Relaxed surfaces of Sc13S32Hf6Cs (P2/m)

Miller indices refer to the conventional cell with roughly a = 6.3 Å, b = 14.8 Å, c = 14.5 Å, beta = 98.6°. A slab's termination, or an adsorbate's site, needn't be the most stable one. Unless it was free, the lattice is the bulk crystal's, which may come from another functional.

A (001) slab (2 Cs, 12 Hf, 64 S and 26 Sc atoms), relaxed in r2SCAN+rVV10:
104
Lattice="12.7306 0 0 0 14.6846 0 0 0 30.711" pbc="T T F"
Cs 10.647 7.342 8.297
S 0.069 0 10.929
S 6.442 0 10.923
S 3.191 1.826 10.949
S 3.206 5.476 10.897
S 9.574 5.474 10.933
S 3.206 9.209 10.897
S 9.574 9.21 10.933
S 3.191 12.859 10.949
S 9.56 1.833 10.957
S 0.036 3.679 10.963
S 6.422 3.663 10.951
S 6.363 7.342 10.954
S 12.7 7.342 10.974
S 0.036 11.005 10.963
S 6.422 11.022 10.951
S 9.56 12.852 10.957
Hf 2.159 3.712 12.235
Sc 2.125 7.342 12.228
Hf 2.159 10.972 12.235
Hf 2.126 0 12.281
Hf 8.499 0 12.274
Sc 5.345 1.819 12.295
Sc 11.717 1.821 12.311
Hf 8.501 3.688 12.269
Sc 5.341 5.499 12.267
Sc 11.714 5.487 12.336
Sc 8.45 7.342 12.278
Sc 5.341 9.186 12.267
Sc 11.714 9.197 12.336
Hf 8.501 10.997 12.269
Sc 5.345 12.865 12.295
Sc 11.717 12.864 12.311
S 4.306 0 13.813
S 10.664 0 13.817
S 1.092 1.788 13.83
S 7.455 1.786 13.83
S 4.217 3.705 13.803
S 10.573 3.701 13.83
S 1.146 5.475 13.811
S 7.491 5.462 13.822
S 1.146 9.21 13.811
S 7.491 9.222 13.822
S 4.217 10.98 13.803
S 10.573 10.983 13.83
S 1.092 12.897 13.83
S 7.455 12.899 13.83
S 4.217 7.342 13.868
S 10.568 7.342 13.899
Sc 3.197 5.426 15.342
Sc 3.197 9.259 15.342
Sc 0 0 15.356
Sc 6.365 0 15.356
Sc 9.534 5.426 15.369
Sc 9.534 9.259 15.369
S 2.162 7.342 16.812
S 8.514 7.342 16.843
S 2.067 0 16.894
S 8.425 0 16.898
S 5.275 1.786 16.881
S 11.639 1.788 16.881
S 2.158 3.701 16.881
S 8.514 3.705 16.908
S 5.239 5.462 16.889
S 11.585 5.475 16.9
S 5.239 9.222 16.889
S 11.585 9.21 16.9
S 2.158 10.983 16.881
S 8.514 10.98 16.908
S 5.275 12.899 16.881
S 11.639 12.897 16.881
Hf 4.231 0 18.437
Hf 10.604 0 18.43
Sc 1.014 1.821 18.4
Sc 7.386 1.819 18.416
Hf 4.229 3.688 18.442
Sc 1.017 5.487 18.375
Sc 7.389 5.499 18.444
Sc 4.28 7.342 18.433
Sc 1.017 9.197 18.375
Sc 7.389 9.186 18.444
Hf 4.229 10.997 18.442
Sc 1.014 12.864 18.4
Sc 7.386 12.865 18.416
Hf 10.572 3.712 18.476
Sc 10.605 7.342 18.483
Hf 10.572 10.972 18.476
S 12.695 3.679 19.748
S 0.031 7.342 19.737
S 12.695 11.005 19.748
S 6.289 0 19.789
S 12.662 0 19.783
S 3.17 1.833 19.754
S 9.54 1.826 19.762
S 6.309 3.663 19.76
S 3.156 5.474 19.778
S 9.524 5.476 19.814
S 6.367 7.342 19.757
S 3.156 9.21 19.778
S 9.524 9.209 19.814
S 6.309 11.022 19.76
S 3.17 12.852 19.754
S 9.54 12.859 19.762
Cs 2.084 7.342 22.414

A (12-1) slab (3 Cs, 18 Hf, 96 S and 39 Sc atoms), relaxed in r2SCAN+rVV10:
156
Lattice="14.9112 0 0 -3.5166 19.1138 0 0 0 30.9529" pbc="T T F"
S 6.724 13.348 7.885
S 1.108 7.799 8.432
S 8.576 17.754 8.449
Sc 7.539 15.464 8.544
S 14.238 3.478 8.552
Hf 0.527 5.553 8.955
S 7.446 9.892 9.132
S 9.074 0.414 9.162
S -3.005 18.985 9.374
Sc 8.137 12.175 9.522
S 11.038 4.742 9.618
S 0.472 14.065 9.592
S -1.537 9.711 9.686
S 9.492 14.553 9.702
Sc 9.873 2.586 9.816
S 2.444 4.526 9.846
Sc 1.142 2.263 9.903
Sc -0.35 11.889 9.931
Sc 10.448 16.928 9.879
Cs 3.931 13.41 10.305
S 8.047 6.566 10.501
S 6.222 16.079 10.535
Hf 7.176 18.386 10.503
Hf 0.506 8.572 10.725
S -2.353 15.903 10.744
Hf 8.775 8.809 10.792
S 10.186 11.079 10.783
S 3.227 1.285 10.947
S 11.912 1.579 10.876
Sc 12.957 3.88 10.874
S 1.621 10.786 10.866
S -0.663 6.155 10.952
Hf -1.411 18.119 11.083
S 7.125 12.722 11.728
Sc 9.795 5.495 11.781
Sc -0.281 14.798 11.823
S 8.785 3.092 11.912
S 10.985 7.836 11.869
Sc 12.193 10.019 11.875
Sc 8.139 15.004 11.9
S 9.232 17.398 11.932
S 0.665 17.137 11.959
S 0.23 2.843 12.097
S 2.364 7.502 12.064
S -1.519 12.404 12.058
Sc 1.462 5.177 12.177
S 6.229 18.878 12.862
S -0.606 9.059 13.034
S 7.94 9.347 13.003
Sc 8.993 11.661 13.007
Hf 10.667 2.058 13.142
S 11.88 4.338 13.139
Sc 0.656 11.361 13.232
S 1.633 13.711 13.231
S 10.216 13.989 13.178
S -2.379 18.656 13.24
Hf 2.439 1.861 13.251
S 3.401 4.127 13.342
S 7.12 15.501 14.14
S 8.895 5.975 14.159
Sc 9.917 8.242 14.214
S 11.136 10.656 14.225
Sc 8.073 17.838 14.232
Sc 1.41 8.026 14.329
S -1.363 15.204 14.261
Sc -0.2 17.563 14.338
S 4.299 0.79 14.41
S 12.785 1.026 14.379
S 0.305 5.649 14.413
Sc 12.291 13.026 14.35
S 2.459 10.278 14.501
S 8.032 12.168 15.337
Hf 8.968 14.421 15.336
S 9.694 2.6 15.359
Sc 0 0 15.476
S 1.222 2.266 15.471
Hf 10.685 4.925 15.473
S 11.96 7.153 15.495
Cs 5.697 9.557 15.476
S -0.565 11.961 15.458
Hf 0.71 14.188 15.479
S 10.172 16.848 15.482
Hf 2.426 4.693 15.617
S 3.362 6.945 15.616
S 1.7 16.514 15.594
S 8.936 8.836 16.452
S 11.09 13.464 16.54
S 7.096 18.323 16.543
Sc 11.594 1.551 16.615
Sc -0.896 6.088 16.602
Sc 9.985 11.088 16.624
S -1.39 18.088 16.574
Sc 3.322 1.276 16.721
S 12.758 3.91 16.692
S 0.258 8.458 16.728
Sc 1.478 10.872 16.738
S 4.274 3.612 16.813
S 2.499 13.138 16.794
S 7.994 14.986 17.611
S 13.774 0.458 17.713
S 9.761 5.403 17.722
Sc 10.738 7.753 17.721
Hf 8.955 17.253 17.702
S 1.178 5.125 17.775
S -0.486 14.776 17.814
Hf 0.727 17.056 17.811
Sc 2.402 7.453 17.946
S 12.001 10.055 17.918
S 3.455 9.767 17.95
S 5.165 0.236 18.091
Sc 9.933 13.937 18.776
S 12.913 6.71 18.895
S 9.03 11.611 18.889
S 11.165 16.27 18.856
S 2.163 1.715 19.021
S 10.73 1.977 18.994
S 2.61 16.022 19.041
Sc 3.256 4.11 19.053
Sc 11.676 4.316 19.13
Sc -0.799 9.095 19.077
S 0.41 11.278 19.084
S 4.27 6.392 19.225
Sc 1.599 13.619 19.171
Hf 12.805 0.995 19.87
S 12.057 12.958 20
S 8.167 17.828 20.006
S 9.773 8.327 20.086
Sc -1.563 15.234 20.079
S -0.517 17.535 20.077
S 13.748 3.21 20.209
S 1.208 8.035 20.17
Hf 2.619 10.304 20.161
Hf 10.888 10.542 20.228
Hf 4.219 0.728 20.45
S 5.172 3.035 20.418
S 3.348 12.548 20.452
Cs 7.464 5.704 20.648
Sc 11.745 7.225 21.022
Sc 0.947 2.186 21.074
S 8.95 14.588 21.107
Sc 1.521 16.528 21.136
Sc 10.252 16.851 21.05
S 1.902 4.561 21.251
S 12.932 9.403 21.267
S 0.357 14.372 21.335
S 10.923 5.049 21.361
Sc 3.257 6.939 21.431
S 14.399 0.129 21.579
S 3.949 9.222 21.821
S 2.32 18.699 21.791
Hf 10.868 13.561 21.998
Sc 3.855 3.65 22.409
S -2.843 15.635 22.401
S 2.818 1.36 22.504
S 10.287 11.315 22.521
S 4.671 5.766 23.068

A (010) slab (1 Cs, 6 Hf, 32 S and 13 Sc atoms), relaxed in r2SCAN+rVV10 with the first 26 atoms held:
52
Lattice="6.3653 0 0 -2.2463 14.331 0 0 0 29.2198" pbc="T T F"
S 5.275 1.532 11.806
Sc 1.018 3.065 11.839
Sc 3.101 11.266 11.839
S -1.156 12.799 11.806
S 3.175 4.413 11.855
S 0.944 9.918 11.855
S 2.154 1.538 13.718
Hf 4.223 3.103 13.711
S -0.045 4.401 13.699
S 4.164 9.93 13.699
Hf -0.104 11.228 13.711
S 1.964 12.793 13.718
Sc 3.183 0 15.44
S 5.23 1.532 15.485
Sc 1.018 3.04 15.509
S 3.158 4.425 15.5
S 0.961 9.906 15.5
Sc 3.101 11.291 15.509
S -1.111 12.799 15.485
S 2.153 1.463 17.365
Sc 4.257 3.08 17.365
S 0.01 4.374 17.365
Cs 2.059 7.166 17.365
S 4.109 9.957 17.365
Sc -0.138 11.251 17.365
S 1.966 12.868 17.365
S 3.107 4.21 8.052
S 1.012 10.121 8.052
S 5.433 1.55 8.258
S -1.314 12.781 8.258
Sc 1.037 3.064 8.442
Sc 3.082 11.267 8.442
Hf 4.204 3.096 9.872
Hf -0.085 11.235 9.872
Sc 0 0 10.013
S -0.083 4.492 10.05
S 4.202 9.839 10.05
S 2.102 1.532 10.068
S 2.016 12.799 10.068
Sc 3.183 0 19.25
S 5.294 1.492 19.184
S -1.175 12.839 19.184
Sc 1.004 3.085 19.34
S 3.161 4.487 19.252
S 0.958 9.844 19.252
Sc 3.115 11.246 19.34
Hf 4.241 2.997 20.742
Hf -0.122 11.334 20.742
S 2.316 1.551 21.075
S 1.803 12.78 21.075
S -0.12 4.05 21.369
S 4.239 10.281 21.369

A (101) slab (2 Cs, 12 Hf, 64 S and 26 Sc atoms), relaxed in r2SCAN+rVV10 with the first 30 atoms held:
104
Lattice="14.6846 0 0 0 16.7194 0 0 0 27.5947" pbc="T T F"
S 0 12.874 12.98
S 3.677 12.924 12.983
S 11.007 12.924 12.983
S 7.342 12.975 13.016
Sc 1.817 14.617 13.206
Sc 5.487 14.638 13.193
Sc 9.198 14.638 13.193
Sc 12.868 14.617 13.206
S 0 16.455 13.318
S 3.695 16.511 13.393
S 10.989 16.511 13.393
S 7.342 16.575 13.353
Sc 5.417 1.639 13.482
Sc 9.267 1.639 13.482
S 7.342 3.423 13.611
S 0 3.543 13.646
S 3.695 3.487 13.571
S 10.989 3.487 13.571
Sc 1.817 5.381 13.759
Sc 5.487 5.36 13.772
Sc 9.198 5.36 13.772
Sc 12.868 5.381 13.759
S 7.342 7.023 13.949
S 0 7.124 13.984
S 3.677 7.074 13.982
S 11.007 7.074 13.982
S 1.832 14.572 15.748
S 5.477 14.553 15.74
S 9.207 14.553 15.74
S 12.852 14.572 15.748
S 0 0.464 8.185
Sc 1.712 2.257 8.536
Sc 12.973 2.257 8.536
S 3.705 3.569 8.494
S 10.979 3.569 8.494
S 0 4.006 8.577
S 1.854 11.824 9.635
S 12.831 11.824 9.635
S 5.506 11.491 9.969
S 9.179 11.491 9.969
Hf 0 13.054 10.549
Sc 7.342 13.111 10.545
Hf 3.8 13.018 10.568
Hf 10.884 13.018 10.568
S 5.436 14.878 10.623
S 9.249 14.878 10.623
S 1.789 14.985 10.646
S 12.896 14.985 10.646
Cs 7.342 8.621 10.698
Sc 0 16.714 10.719
Hf 3.788 3.704 10.898
Hf 10.897 3.704 10.898
S 5.513 1.89 11.01
S 9.172 1.89 11.01
S 1.764 1.963 10.969
S 12.921 1.963 10.969
Sc 7.342 3.6 11.125
Hf 0 3.901 11.096
S 5.555 5.422 11.191
S 9.13 5.422 11.191
S 1.889 5.462 11.253
S 12.796 5.462 11.253
Hf 3.693 16.213 15.937
Hf 10.992 16.213 15.937
Hf 0 16.25 15.913
S 1.802 1.43 15.989
S 5.479 1.376 16.048
S 9.205 1.376 16.048
S 12.882 1.43 15.989
Sc 7.342 16.237 15.988
Sc 0 3.313 16.222
S 5.447 5.108 16.331
S 9.237 5.108 16.331
Hf 0 7.123 16.34
Cs 7.342 11.639 16.279
S 1.751 5.181 16.4
S 12.933 5.181 16.4
Sc 7.342 6.898 16.362
Hf 3.562 7.019 16.504
Hf 11.122 7.019 16.504
S 5.501 8.659 16.757
S 9.184 8.659 16.757
S 1.818 8.612 16.917
S 12.866 8.612 16.917
S 0 16.311 18.429
S 3.636 16.26 18.431
S 11.048 16.26 18.431
Sc 5.503 1.196 18.514
Sc 9.182 1.196 18.514
Sc 1.841 1.343 18.468
Sc 12.844 1.343 18.468
S 7.342 16.255 18.545
S 0 3.033 18.697
Sc 5.36 4.667 18.725
Sc 9.324 4.667 18.725
S 7.342 3.028 19.053
S 7.342 6.426 19.053
S 3.849 6.605 19.124
S 10.835 6.605 19.124
Sc 5.657 8.276 19.139
Sc 9.028 8.276 19.139
S 3.786 2.878 19.247
S 10.898 2.878 19.247
S 7.342 9.766 19.996
